Relaxed point defects in Sc2MoO6 (P42/mnm)

Each is one defect in a periodic cell, named by the atoms that it adds and removes. Nearby atoms may have rearranged, and its site needn't be the most stable one. Unless it was free, the lattice is the bulk crystal's, which may come from another functional.

One interstitial Ne atom (Mo16NeO96Sc32), relaxed in r2SCAN:
145
Lattice="0 9.5044 -9.3085 9.5044 0 -9.3085 -9.5044 0 -9.3085" pbc="T T T"
Ne 2.372 9.502 -25.581
O -1.498 8.05 -24.678
O 1.079 8.525 -23.352
O -3.741 8.487 -23.262
O -1.452 8.012 -21.854
O 1.471 6.235 -21.837
O 3.276 8.032 -21.846
Sc 0.025 4.76 -21.717
Sc 0.035 9.464 -21.73
Sc 2.381 7.113 -20.163
Sc -2.378 7.154 -20.162
O 5.614 8.606 -20.062
O 0.886 3.833 -20.026
O -0.902 5.662 -20.039
O 3.871 5.657 -20.039
O -3.856 8.597 -20.043
O 0.924 8.597 -20.031
O 8.049 8.169 -18.683
O -1.372 3.396 -18.608
O 3.366 3.404 -18.65
Mo -4.728 4.74 -18.62
Mo -0.022 4.771 -18.619
O -3.375 6.112 -18.609
O 1.358 6.12 -18.619
O 6.111 6.117 -18.594
O -1.354 8.146 -18.618
O 3.386 8.138 -18.605
O -6.142 8.205 -18.525
O -0.918 0.907 -17.202
O -3.847 3.861 -17.179
O 0.924 3.877 -17.203
O -5.67 5.631 -17.201
O -0.899 5.646 -17.177
O 3.842 5.643 -17.191
O -8.823 8.412 -17.245
O -3.829 8.6 -17.203
O 0.906 8.604 -17.193
O 5.652 8.604 -17.2
Sc -2.382 2.377 -17.064
Sc 2.419 2.48 -17.07
Sc -7.166 7.026 -17.073
Sc -2.365 7.13 -17.065
Sc 2.372 7.128 -17.059
Sc 7.157 7.164 -17.073
Sc -0.098 0.033 -15.501
Sc 0.039 4.721 -15.501
Sc -4.78 4.781 -15.502
Sc 4.754 4.759 -15.507
Sc -4.646 9.468 -15.502
Sc 4.759 9.501 -15.515
O -3.263 1.466 -15.379
O -6.222 3.274 -15.371
O -1.453 3.265 -15.377
O 3.288 3.294 -15.369
O -8.037 6.216 -15.369
O -3.296 6.245 -15.378
O 1.474 6.235 -15.372
O 6.238 6.228 -15.394
O -1.486 8.041 -15.38
O 3.281 8.033 -15.379
O 1.282 1.704 -15.33
O -6.03 7.806 -15.329
O 3.675 0.982 -14.044
Mo -7.121 2.367 -13.955
Mo -2.379 2.393 -13.957
Mo 2.339 2.382 -13.962
Mo 7.146 2.401 -13.952
O -8.485 3.738 -13.954
O -3.737 3.736 -13.976
O 5.774 3.757 -13.961
O -1.01 5.772 -13.977
O 3.738 5.772 -13.954
O 8.486 5.753 -13.962
Mo -7.083 7.119 -13.963
Mo -2.363 7.111 -13.956
Mo 2.373 7.142 -13.953
Mo 7.112 7.105 -13.953
O 1.008 8.5 -13.967
O -1.022 0.985 -13.925
O 1.041 3.837 -13.892
O -5.79 5.671 -13.891
O -3.726 8.524 -13.924
O -1.46 3.299 -12.56
O -3.29 6.209 -12.562
O -3.277 1.494 -12.533
O 1.478 1.476 -12.537
O 6.207 1.498 -12.547
O -6.228 3.238 -12.509
O 3.285 3.274 -12.53
O 8.04 3.28 -12.534
O 6.221 6.229 -12.532
O 1.478 6.272 -12.509
O -1.472 8.013 -12.533
O 3.288 8.05 -12.542
Sc -4.734 0.005 -12.408
Sc 4.726 0.036 -12.42
Sc -4.754 4.707 -12.392
Sc 4.732 4.748 -12.408
Sc 0.012 4.795 -12.393
Sc -0.014 9.502 -12.408
Sc -2.334 2.374 -10.869
Sc 2.375 2.397 -10.855
Sc 7.136 2.357 -10.854
Sc -2.422 7.133 -10.868
O -0.861 0.901 -10.754
Sc -7.168 2.342 -10.845
Sc 2.417 7.165 -10.842
O -5.654 0.901 -10.726
O 3.833 0.911 -10.723
O 8.612 0.911 -10.736
O -3.826 3.843 -10.704
O 5.66 3.848 -10.73
O 0.887 3.852 -10.73
O -0.921 5.667 -10.703
O 3.871 5.676 -10.717
O 0.905 8.608 -10.727
O -3.3 1.342 -9.37
Mo -4.741 0.041 -9.302
Mo 0.013 0.009 -9.312
Mo 4.74 -0.001 -9.31
O 1.368 1.372 -9.297
O 6.111 1.361 -9.311
O -1.354 3.391 -9.287
O 3.398 3.389 -9.309
Mo -0.016 4.749 -9.306
Mo -4.737 4.761 -9.304
O 1.393 6.106 -9.341
Mo -0.009 9.468 -9.302
O -8.11 1.302 -9.217
O -0.897 0.905 -7.892
O 3.849 0.906 -7.884
O -5.435 1.09 -7.933
O -3.862 3.835 -7.885
O 0.914 3.868 -7.882
O -0.884 5.677 -7.885
Sc -2.4 2.349 -7.762
Sc 2.381 2.385 -7.75
Sc -0.003 0.005 -6.207
Sc 0.002 4.748 -6.199
O -3.253 1.462 -6.062
O 1.473 1.475 -6.07
O -1.482 3.281 -6.085
O 3.747 1.009 -4.657
O -1.01 1.02 -4.646
O 1.468 1.458 -3.233
